Relaxed surfaces of LuWO4Cl (P-1)

Miller indices refer to the conventional cell with roughly a = 5.9 Å, b = 7.2 Å, c = 6.8 Å, alpha = 93.5°, beta = 103.0°, gamma = 122.0°. A slab's termination, or an adsorbate's site, needn't be the most stable one. Unless it was free, the lattice is the bulk crystal's, which may come from another functional.

A (10-1) slab (6 Cl, 6 Lu, 24 O and 6 W atoms), relaxed in r2SCAN with the first 14 atoms held:
42
Lattice="7.188 0 0 -3.5544 7.1393 0 0 0 27.2761" pbc="T T F"
Lu 1.042 2.541 12.211
O 4.711 4.864 12.282
O 3.27 2.643 12.424
Cl 0.814 5.223 12.44
O -1.089 2.308 12.781
O 1.354 0.489 12.983
W 4.557 2.241 13.646
W -2.43 6.01 13.63
O 4.328 0.622 14.294
O 3.217 5.943 14.495
Cl 1.314 3.027 14.836
O -1.143 5.608 14.852
O 4.604 3.387 14.994
Lu 1.086 5.709 15.065
Cl 4.052 2.949 7.78
O 6.289 0.289 7.862
O 0.639 2.482 7.892
O 2.063 0.111 8.019
Lu 4.181 0.368 8.096
O 0.736 5.34 8.212
W 0.532 0.193 8.932
W 0.621 3.772 9.052
O 4.016 5.709 9.633
O -0.883 3.713 10.005
O 1.981 3.56 10.251
O 0.583 1.275 10.36
Cl 4.375 0.86 10.49
Lu 4.176 3.709 10.473
Cl 1.307 0.251 16.786
Lu -2.048 4.541 16.803
O 1.544 6.976 16.916
O 0.146 4.691 17.026
O 3.01 4.537 17.271
O 5.299 2.542 17.643
W 1.506 4.479 18.225
W 5.15 0.919 18.344
O 1.392 2.91 19.064
Lu 1.501 0.744 19.181
O 3.619 1 19.257
O 6.581 0.823 19.414
O 1.489 5.769 19.384
Cl -1.925 5.301 19.496

A (100) slab (6 Cl, 6 Lu, 24 O and 6 W atoms), relaxed in r2SCAN with the first 18 atoms held:
42
Lattice="6.8623 0 0 0.5157 7.1694 0 0 0 30.6266" pbc="T T F"
O 7.244 6.592 12.409
Cl 0.306 3.298 12.767
Cl 3.905 3.032 13.071
O 4.345 6.908 13.429
W 7.187 6.549 14.177
O 6.154 0.962 14.774
O 5.979 5.346 14.814
O 1.939 6.203 14.783
Lu 5.752 3.128 15.04
Lu 3.995 6.368 15.587
O 0.946 3.293 15.844
O 3.768 4.15 15.813
O 3.078 1.364 15.853
W 2.561 2.947 16.449
O 5.403 2.588 17.197
Cl 5.842 6.464 17.556
Cl 2.579 6.198 17.859
O 2.503 2.904 18.218
O 1.422 3.362 7.633
Cl 2.306 6.095 8.556
W 1.437 3.569 9.316
O 0.328 2.156 9.845
O 3.121 3.302 9.932
O 7.015 4.796 9.988
Lu 0.743 7.115 10.323
Lu 5.297 3.348 10.781
O 5.028 0.978 10.861
O 4.605 5.452 11.052
O 2.142 0.37 11.228
W 4.295 7.064 11.665
W 5.452 2.432 18.961
O 0.227 1.957 19.399
O 5.142 4.044 19.574
O 4.204 1.349 19.765
Lu 4.451 6.148 19.845
Lu 2.143 2.381 20.303
O 2.732 4.701 20.638
O 6.627 6.194 20.694
O 2.042 0.171 20.782
W 1.448 5.927 21.31
Cl 0.579 3.401 22.071
O 1.463 6.134 22.994

A (010) slab (4 Cl, 4 Lu, 16 O and 4 W atoms), relaxed in r2SCAN with the first 10 atoms held:
28
Lattice="5.8913 0 0 1.5442 6.6863 0 0 0 27.5912" pbc="T T F"
W 0.889 0.52 11.667
O 2.376 5.563 12.289
Lu 2.655 3.388 12.595
O 1.031 1.726 13.022
Cl 3.891 1.206 13.601
Cl 4.729 4.362 13.99
O 1.698 3.842 14.57
Lu 5.966 2.181 14.996
O 0.354 0.005 15.302
W 1.841 5.048 15.925
Cl 2.079 0.909 7.368
O 5.081 2.41 8.646
Lu 3.805 0.642 9.062
O 5.67 5.213 9.126
W 5.51 3.606 9.885
O 2.349 0.653 10.661
O 5.331 0.738 10.696
O 1.112 3.241 10.809
O 4.129 3.601 10.992
O 4.492 1.968 16.599
O 1.617 2.327 16.783
O 3.29 4.831 16.895
O 6.272 4.916 16.931
W 3.11 1.963 17.707
O 2.951 0.355 18.465
Lu 4.816 4.926 18.529
O 3.54 3.159 18.946
Cl 6.542 4.659 20.223

A (1-10) slab (4 Cl, 4 Lu, 16 O and 4 W atoms), relaxed in r2SCAN with the first 8 atoms held:
28
Lattice="6.5079 0 0 -1.9416 6.5819 0 0 0 26.2495" pbc="T T F"
O 0.53 2.178 11.151
Lu 0.438 4.295 11.793
O 4.506 6.363 12.624
Cl 2.616 3.461 13.12
Cl 1.305 6.476 13.129
O -0.585 3.574 13.625
Lu 3.483 5.643 14.457
O 5.333 1.178 15.099
Cl 0.82 6.108 6.891
O 3.938 4.35 8.196
Lu 1.645 6.463 9.1
O 3.391 1.955 9.564
W 3.585 3.717 9.738
O 5.615 0.129 9.842
O 1.972 4.517 10.186
O -0.025 6.26 10.487
O 4.957 4.106 10.832
W 0.368 0.436 11.04
W 5.495 2.919 15.209
O -1.036 5.831 15.417
O 3.946 3.677 15.762
O 1.949 5.421 16.064
O 0.247 3.227 16.407
W 0.336 6.221 16.512
O 2.472 1.4 16.685
Lu 2.276 3.474 17.15
O -0.018 5.588 18.053
Cl 3.1 3.829 19.358
